Relaxed structures from a DFT study of Zn on Si's site next to interstitial Li in Si (Fd-3m)

They can include metastable forms, forms that only their symmetry keeps from distorting, and reference structures, such as a clean host or a free molecule. Many lattices were held, and may come from another functional. Learned potentials proposed many of the starting structures, and made any amorphous part.

A supercell with the defect (1 Li, 63 Si and 1 Zn atoms, charge -1), relaxed in HSE06:
65
Lattice="10.8884 0 0 0 0 10.8885 0 -10.8885 0" pbc="T T T"
Si 0.626 -10.172 0.646
Si 6.105 -10.212 0.684
Si 3.391 -7.507 0.69
Si 8.829 -7.475 0.684
Si 0.678 -4.754 0.678
Si 6.159 -4.802 0.659
Si 3.402 -2.053 0.679
Si 8.86 -2.038 0.679
Si 10.193 -8.828 2.012
Si 2.037 -6.123 2.036
Si 7.494 -6.125 2.05
Si 4.808 -3.443 1.976
Si 7.491 -0.673 2.032
Zn 1.984 -0.599 1.96
Si 4.76 -8.854 2.068
Si 10.22 -3.394 2.058
Li 3.335 -1.943 3.317
Si 3.404 -10.205 3.413
Si 8.861 -10.21 3.399
Si 0.682 -7.5 3.4
Si 6.125 -7.481 3.392
Si 3.4 -4.764 3.404
Si 8.85 -4.759 3.389
Si 0.688 -2.031 3.389
Si 6.131 -2.039 3.4
Si 2.065 -8.847 4.766
Si 7.494 -8.841 4.75
Si 4.765 -6.127 4.764
Si 10.207 -6.128 4.751
Si 1.971 -3.438 4.8
Si 7.494 -3.402 4.761
Si 10.221 -0.7 4.754
Si 4.812 -0.612 4.805
Si 0.679 -10.208 6.114
Si 3.392 -7.482 6.133
Si 8.848 -7.486 6.122
Si 6.125 -4.763 6.122
Si 3.401 -2.042 6.126
Si 8.849 -2.029 6.119
Si 6.161 -10.184 6.166
Si 0.658 -4.797 6.158
Si 4.749 -8.848 7.5
Si 10.21 -8.847 7.482
Si 2.041 -6.129 7.491
Si 7.484 -6.126 7.485
Si 4.766 -3.404 7.485
Si 10.205 -3.39 7.488
Si 2.037 -0.675 7.485
Si 7.496 -0.688 7.486
Si 8.83 -10.209 8.836
Si 0.682 -7.48 8.84
Si 3.393 -4.771 8.843
Si 8.846 -4.762 8.846
Si 6.126 -2.032 8.84
Si 3.391 -10.217 8.87
Si 6.117 -7.49 8.852
Si 0.681 -2.039 8.861
Si 7.477 -8.85 10.212
Si 2.008 -8.842 10.204
Si 4.75 -6.137 10.211
Si 10.208 -6.122 10.207
Si 2.065 -3.405 10.206
Si 7.492 -3.391 10.201
Si 4.76 -0.709 10.215
Si 10.194 -0.65 10.189

A supercell with the defect (1 Li, 63 Si and 1 Zn atoms, charge -1), relaxed in PBEsol:
65
Lattice="10.8884 0 0 0 0 10.8885 0 -10.8885 0" pbc="T T T"
Si 0.635 -10.185 0.659
Si 6.103 -10.213 0.686
Si 3.39 -7.509 0.692
Si 8.828 -7.475 0.684
Si 0.678 -4.754 0.678
Si 6.161 -4.805 0.656
Si 3.387 -2.041 0.688
Si 8.861 -2.038 0.679
Si 10.194 -8.829 2.012
Si 2.037 -6.122 2.038
Si 4.807 -3.441 1.97
Si 7.491 -0.673 2.033
Zn 1.99 -0.599 1.961
Si 4.756 -8.858 2.071
Si 7.494 -6.125 2.054
Si 10.225 -3.388 2.058
Li 3.337 -1.952 3.313
Si 3.389 -10.215 3.402
Si 8.862 -10.209 3.399
Si 0.683 -7.5 3.401
Si 6.123 -7.482 3.393
Si 3.4 -4.76 3.405
Si 8.854 -4.754 3.387
Si 0.703 -2.012 3.372
Si 6.128 -2.039 3.399
Si 7.494 -8.841 4.75
Si 10.206 -6.127 4.749
Si 10.226 -0.699 4.749
Si 2.066 -8.847 4.765
Si 4.765 -6.125 4.764
Si 1.964 -3.435 4.798
Si 7.494 -3.401 4.76
Si 4.81 -0.608 4.802
Si 0.68 -10.207 6.114
Si 3.393 -7.482 6.133
Si 8.848 -7.486 6.122
Si 6.127 -4.763 6.122
Si 3.402 -2.042 6.12
Si 8.853 -2.027 6.113
Si 6.163 -10.182 6.168
Si 0.656 -4.798 6.16
Si 4.747 -8.85 7.503
Si 10.21 -8.848 7.483
Si 2.04 -6.131 7.493
Si 7.484 -6.127 7.487
Si 4.766 -3.403 7.483
Si 10.204 -3.389 7.488
Si 2.039 -0.676 7.484
Si 7.498 -0.692 7.486
Si 8.83 -10.209 8.837
Si 0.682 -7.482 8.843
Si 3.395 -4.77 8.843
Si 8.847 -4.762 8.847
Si 6.124 -2.032 8.84
Si 3.39 -10.219 8.874
Si 6.116 -7.49 8.853
Si 0.681 -2.039 8.86
Si 7.475 -8.852 10.214
Si 2.006 -8.847 10.21
Si 4.748 -6.139 10.211
Si 10.208 -6.124 10.208
Si 2.065 -3.405 10.206
Si 7.492 -3.39 10.2
Si 4.757 -0.712 10.219
Si 10.195 -0.65 10.191

A supercell with the defect (1 Li, 63 Si and 1 Zn atoms, charge -1), relaxed in RPBE:
65
Lattice="10.8884 0 0 0 0 10.8885 0 -10.8885 0" pbc="T T T"
Si 0.623 -10.172 0.647
Si 6.105 -10.212 0.686
Si 3.391 -7.508 0.692
Si 8.828 -7.473 0.684
Si 0.679 -4.754 0.678
Si 6.161 -4.805 0.657
Si 3.397 -2.048 0.682
Si 8.861 -2.038 0.679
Si 10.191 -8.827 2.014
Si 2.037 -6.122 2.038
Si 4.809 -3.444 1.973
Si 7.49 -0.673 2.033
Zn 1.982 -0.594 1.954
Si 4.758 -8.856 2.07
Si 7.494 -6.125 2.053
Si 10.223 -3.391 2.058
Li 3.334 -1.951 3.313
Si 3.398 -10.21 3.408
Si 8.861 -10.209 3.399
Si 0.683 -7.5 3.401
Si 6.125 -7.482 3.393
Si 3.4 -4.762 3.405
Si 8.853 -4.756 3.388
Si 0.695 -2.022 3.381
Si 6.129 -2.04 3.4
Si 2.066 -8.847 4.765
Si 7.494 -8.841 4.751
Si 4.766 -6.126 4.764
Si 10.206 -6.128 4.751
Si 1.966 -3.438 4.8
Si 7.495 -3.402 4.761
Si 10.225 -0.699 4.751
Si 4.811 -0.61 4.804
Si 0.681 -10.207 6.114
Si 3.393 -7.482 6.133
Si 8.848 -7.486 6.123
Si 6.127 -4.763 6.122
Si 3.402 -2.042 6.122
Si 8.852 -2.028 6.115
Si 6.163 -10.182 6.167
Si 0.657 -4.798 6.16
Si 4.748 -8.85 7.502
Si 10.21 -8.848 7.483
Si 2.041 -6.131 7.492
Si 7.484 -6.127 7.487
Si 4.767 -3.403 7.484
Si 10.204 -3.389 7.488
Si 2.038 -0.676 7.484
Si 7.497 -0.692 7.486
Si 8.83 -10.209 8.836
Si 0.682 -7.48 8.841
Si 3.395 -4.771 8.842
Si 8.847 -4.762 8.846
Si 6.125 -2.031 8.84
Si 3.391 -10.218 8.872
Si 6.117 -7.49 8.853
Si 0.682 -2.039 8.86
Si 7.476 -8.852 10.214
Si 2.008 -8.844 10.207
Si 4.748 -6.139 10.211
Si 10.208 -6.122 10.208
Si 2.066 -3.406 10.206
Si 7.492 -3.39 10.201
Si 4.759 -0.71 10.217
Si 10.193 -0.652 10.189

A supercell with the defect (1 Li, 63 Si and 1 Zn atoms, charge -1), relaxed in r2SCAN:
65
Lattice="10.8884 0 0 0 0 10.8885 0 -10.8885 0" pbc="T T T"
Si 0.619 -10.183 0.655
Si 6.105 -10.216 0.688
Si 3.384 -7.511 0.701
Si 8.827 -7.469 0.685
Si 0.687 -4.752 0.685
Si 6.152 -4.793 0.656
Si 3.387 -2.035 0.673
Si 8.862 -2.039 0.679
Si 10.188 -8.825 2.015
Si 7.496 -6.11 2.049
Si 4.797 -3.433 1.969
Si 7.495 -0.672 2.033
Zn 1.986 -0.593 1.954
Si 4.764 -8.852 2.071
Si 2.035 -6.123 2.05
Si 10.23 -3.384 2.059
Li 3.327 -1.942 3.303
Si 3.387 -10.2 3.397
Si 8.862 -10.207 3.4
Si 0.674 -7.499 3.407
Si 6.134 -7.474 3.39
Si 3.407 -4.764 3.41
Si 8.858 -4.748 3.386
Si 0.704 -2.014 3.375
Si 6.127 -2.034 3.395
Si 10.23 -0.699 4.745
Si 2.065 -8.841 4.768
Si 7.496 -8.838 4.751
Si 4.775 -6.127 4.77
Si 10.198 -6.127 4.755
Si 1.971 -3.433 4.794
Si 7.496 -3.396 4.757
Si 4.797 -0.609 4.794
Si 0.687 -10.212 6.113
Si 3.395 -7.48 6.137
Si 8.849 -7.491 6.133
Si 6.139 -4.766 6.126
Si 3.407 -2.049 6.124
Si 8.858 -2.025 6.109
Si 6.152 -10.183 6.154
Si 0.656 -4.792 6.153
Si 4.742 -8.86 7.505
Si 10.219 -8.853 7.484
Si 2.037 -6.128 7.49
Si 7.479 -6.139 7.5
Si 4.775 -3.41 7.487
Si 10.197 -3.394 7.488
Si 2.036 -0.69 7.484
Si 7.497 -0.687 7.471
Si 8.827 -10.211 8.831
Si 0.69 -7.483 8.845
Si 3.395 -4.776 8.842
Si 6.135 -2.03 8.834
Si 3.384 -10.228 8.872
Si 6.106 -7.502 8.864
Si 8.848 -4.772 8.852
Si 0.674 -2.046 8.86
Si 2.007 -8.853 10.214
Si 7.477 -8.856 10.217
Si 4.742 -6.144 10.221
Si 10.218 -6.124 10.214
Si 2.065 -3.406 10.202
Si 7.496 -3.391 10.199
Si 4.765 -0.711 10.212
Si 10.188 -0.653 10.186
